Relaxed structures from a DFT study of the Si-terminated fluorite CoSi2(111) / Si-terminated fluorite NiSi2(111) junction

They can include metastable forms and reference structures, such as a clean host or a free molecule. Learned potentials proposed many of the starting structures, and made any amorphous part.

The stack (12 Co, 12 Ni and 48 Si atoms), relaxed in r2SCAN under constraints:
72
Lattice="6.5534 0 0 -3.2767 5.6754 0 0 0 37" pbc="T T F"
Si 2.184 0 6.5
Si -1.092 1.892 6.5
Si 2.184 3.784 6.5
Co 0 0 7.253
Co 3.277 1.892 7.253
Co 0 3.784 7.253
Si 4.369 0 8.006
Si 1.092 1.892 8.006
Si -2.184 3.784 8.006
Si 0 0 9.554
Si 3.277 1.892 9.554
Si 0 3.784 9.554
Co 4.369 0 10.307
Co 1.092 1.892 10.307
Co -2.184 3.784 10.307
Si 2.184 0 11.06
Si -1.092 1.892 11.06
Si 2.184 3.784 11.06
Si 1.088 1.89 12.611
Si 4.365 3.782 12.611
Si 1.088 5.673 12.611
Co 2.18 0 13.365
Co 5.457 1.892 13.365
Co 2.18 3.784 13.365
Si 6.549 0.002 14.113
Si 3.273 1.894 14.113
Si -0.004 3.785 14.113
Si 5.457 1.891 15.642
Si 2.181 3.783 15.642
Si -1.096 5.675 15.642
Co 3.273 1.891 16.443
Co -0.003 3.783 16.443
Co 3.273 5.675 16.443
Si 1.089 1.891 17.128
Si 4.366 3.783 17.128
Si 1.089 5.675 17.128
Si 3.274 1.889 18.676
Si -0.002 3.781 18.676
Si 3.274 5.673 18.676
Ni 1.09 1.889 19.53
Ni 4.367 3.781 19.53
Ni 1.09 5.673 19.53
Si 5.459 1.889 20.262
Si 2.183 3.78 20.262
Si -1.094 5.672 20.262
Si 1.091 1.885 21.822
Si 4.368 3.777 21.822
Si 1.091 5.669 21.822
Ni 5.459 1.884 22.615
Ni 2.182 3.776 22.615
Ni -1.094 5.668 22.615
Si 3.274 1.883 23.393
Si -0.003 3.775 23.393
Si 3.274 5.667 23.393
Si 5.459 1.884 24.939
Si 2.182 3.775 24.939
Si -1.095 5.667 24.939
Ni 3.274 1.884 25.728
Ni -0.002 3.775 25.728
Ni 3.274 5.667 25.728
Si 1.09 1.884 26.518
Si 4.366 3.775 26.518
Si 1.09 5.667 26.518
Si 3.274 1.884 28.063
Si -0.002 3.775 28.063
Si 3.274 5.667 28.063
Ni 1.09 1.884 28.852
Ni 4.366 3.775 28.852
Ni 1.09 5.667 28.852
Si 5.459 1.884 29.642
Si 2.182 3.775 29.642
Si -1.095 5.667 29.642

One of the parted halves (12 Co and 24 Si atoms), relaxed in r2SCAN with the first 18 atoms held:
36
Lattice="6.5534 0 0 -3.2767 5.6754 0 0 0 37" pbc="T T F"
Si 2.184 0 6.5
Si -1.092 1.892 6.5
Si 2.184 3.784 6.5
Co 0 0 7.253
Co 3.277 1.892 7.253
Co 0 3.784 7.253
Si 4.369 0 8.006
Si 1.092 1.892 8.006
Si -2.184 3.784 8.006
Si 0 0 9.554
Si 3.277 1.892 9.554
Si 0 3.784 9.554
Co 4.369 0 10.307
Co 1.092 1.892 10.307
Co -2.184 3.784 10.307
Si 2.184 0 11.06
Si -1.092 1.892 11.06
Si 2.184 3.784 11.06
Si 4.373 0.005 12.624
Si 1.096 1.896 12.624
Si -2.18 3.788 12.624
Co 2.188 0.005 13.352
Co -1.089 1.897 13.352
Co 2.188 3.789 13.352
Si 0.003 0.006 14.105
Si 3.279 1.898 14.106
Si 0.002 3.789 14.105
Si 2.188 0.004 15.651
Si -1.089 1.896 15.651
Si 2.188 3.788 15.651
Co 0.003 0.006 16.387
Co 3.28 1.898 16.388
Co 0.003 3.789 16.388
Si 4.37 0.007 17.022
Si 1.094 1.898 17.022
Si -2.183 3.791 17.021

One of the parted halves (12 Ni and 24 Si atoms), relaxed in r2SCAN with the first 18 atoms held:
36
Lattice="6.5534 0 0 -3.2767 5.6754 0 0 0 37" pbc="T T F"
Si 5.459 1.884 24.939
Si 2.182 3.775 24.939
Si -1.095 5.667 24.939
Ni 3.274 1.884 25.728
Ni -0.002 3.775 25.728
Ni 3.274 5.667 25.728
Si 1.09 1.884 26.518
Si 4.366 3.775 26.518
Si 1.09 5.667 26.518
Si 3.274 1.884 28.063
Si -0.002 3.775 28.063
Si 3.274 5.667 28.063
Ni 1.09 1.884 28.852
Ni 4.366 3.775 28.852
Ni 1.09 5.667 28.852
Si 5.459 1.884 29.642
Si 2.182 3.775 29.642
Si -1.095 5.667 29.642
Si 3.28 1.889 18.816
Si 0.004 3.781 18.816
Si -3.273 5.673 18.816
Ni 1.097 1.889 19.531
Ni -2.18 3.781 19.531
Ni 1.097 5.673 19.531
Si -1.087 1.889 20.241
Si 2.189 3.781 20.241
Si -1.088 5.672 20.241
Si 1.095 1.888 21.816
Si -2.182 3.779 21.816
Si 1.095 5.671 21.816
Ni 5.463 1.887 22.609
Ni 2.186 3.779 22.609
Ni -1.09 5.671 22.609
Si 3.279 1.887 23.396
Si 0.002 3.779 23.396
Si 3.278 5.671 23.396
